Relaxed structures from a DFT study of the reaction Al* + SiCl4(g) → [1 Si in Al's place, with 1 Cl adsorbed]* + AlCl3(g) at a top Al atom (originally bonded to 3 O) on bare α-Al2O3(0001)

They can include metastable forms and reference structures, such as a clean host or a free molecule. Learned potentials proposed many of the starting structures, and made any amorphous part.

A slab (Al55ClO84Si), relaxed in r2SCAN+rVV10 with the first 35 atoms held:
141
Lattice="12.5758 0 0 -6.2879 10.891 0 0 0 27.5" pbc="T T F"
Al 0.001 0 6
Al 8.085 1.556 6
Al 3.594 3.112 6
Al -0.897 4.668 6
Al 7.187 6.224 6
Al 2.696 7.78 6
Al -1.796 9.335 6
O 11.002 0.59 6.137
O 1.299 1.069 6.137
O 3.871 1.453 6.137
O 6.511 2.146 6.137
O 9.383 2.625 6.137
O -0.621 3.009 6.137
O 2.019 3.702 6.137
O 4.892 4.181 6.137
O 7.464 4.565 6.137
O -2.472 5.258 6.137
O 0.401 5.737 6.137
O 2.972 6.121 6.137
O 5.612 6.814 6.137
O -4.091 7.293 6.137
O -1.519 7.677 6.137
O 1.121 8.369 6.137
O 3.994 8.848 6.137
O 6.565 9.233 6.137
O -3.37 9.925 6.137
O -0.498 10.404 6.137
O 2.074 10.789 6.137
Al 5.391 1.038 7.002
Al 0.899 2.594 7.002
Al 8.984 4.149 7.002
Al 4.492 5.705 7.002
Al 0.001 7.261 7.002
Al -4.491 8.817 7.002
Al 3.594 10.373 7.002
Al 2.696 0.519 7.286
Al 10.78 2.076 7.282
Al 6.29 3.63 7.282
Al 1.797 5.187 7.284
Al -2.694 6.742 7.282
Al 5.39 8.298 7.284
Al 0.9 9.854 7.284
O 4.277 0.064 8.284
O 6.792 0.563 8.284
O 9.598 0.926 8.273
O -0.214 1.618 8.286
O 2.299 2.116 8.285
O 5.102 2.49 8.286
O 7.869 3.173 8.274
O 10.387 3.672 8.274
O 0.609 4.044 8.284
O 3.374 4.729 8.282
O 5.885 5.229 8.273
O 8.695 5.603 8.274
O -1.108 6.293 8.273
O 1.403 6.786 8.282
O 4.203 7.157 8.282
O 6.974 7.84 8.284
O -3.089 8.341 8.286
O -0.285 8.717 8.283
O 2.481 9.396 8.282
O 4.998 9.892 8.283
O -4.777 10.268 8.284
Al 8.096 1.557 9.164
Al 3.59 3.113 9.177
Al -0.902 4.677 9.164
Al 7.182 6.215 9.164
Al 2.696 7.779 9.179
Al -1.792 9.338 9.178
Al -6.286 10.887 9.177
Al 5.396 1.043 9.587
Al 0.892 2.595 9.587
Al 8.984 4.15 9.599
Al 4.488 5.709 9.583
Al 0.006 7.263 9.583
Al -4.488 8.81 9.587
Al 3.593 10.367 9.583
O 9.204 2.509 10.438
O 7.453 4.78 10.438
O -2.281 5.16 10.438
O 8.373 0.103 10.475
O 11.177 0.473 10.475
O 1.113 0.978 10.486
O 3.885 1.661 10.486
O 6.696 2.047 10.487
O -0.627 3.219 10.487
O 2.186 3.587 10.486
O 4.703 4.088 10.475
O 0.217 5.643 10.474
O 2.98 6.327 10.481
O 5.785 6.701 10.474
O 8.307 7.182 10.487
O -1.505 7.887 10.475
O 1.296 8.259 10.481
O 3.812 8.752 10.481
O 6.583 9.435 10.486
O -3.198 9.809 10.486
O -0.681 10.318 10.486
Al 10.759 2.076 11.446
Al 6.301 3.649 11.446
Al -2.684 6.723 11.446
Al 2.696 0.519 11.481
Al 1.788 5.186 11.479
Al 5.396 8.29 11.478
Al 0.903 9.863 11.479
Al 8.105 1.578 11.74
Al -0.925 4.674 11.74
Al 7.196 6.196 11.74
Al -0.005 0.011 11.762
Al 3.606 3.113 11.762
Al 2.696 7.78 11.761
Al -1.801 9.325 11.762
O 6.982 0.479 12.623
O 9.611 1.146 12.611
O -0.419 1.553 12.613
O 2.478 2.008 12.63
O 5.149 2.699 12.613
O 7.799 3.17 12.576
O 10.424 3.613 12.576
O 0.587 4.251 12.623
O 3.192 4.634 12.627
O 6.069 5.107 12.611
O 8.728 5.665 12.576
O -1.305 6.194 12.61
O 1.571 6.671 12.625
O 4.219 7.359 12.625
O 6.806 7.718 12.623
O -2.93 8.196 12.613
O -0.277 8.923 12.627
O 2.298 9.308 12.625
O 5.172 9.782 12.627
O -4.772 10.477 12.63
O -2.194 10.854 12.63
Al 5.394 1.034 12.766
Al 0.901 2.598 12.766
Al 4.496 5.701 12.775
Al -0.004 7.261 12.773
Al -4.496 8.816 12.765
Al 3.596 10.378 12.774
Si 8.984 4.149 13.115
Cl 8.984 4.15 15.155
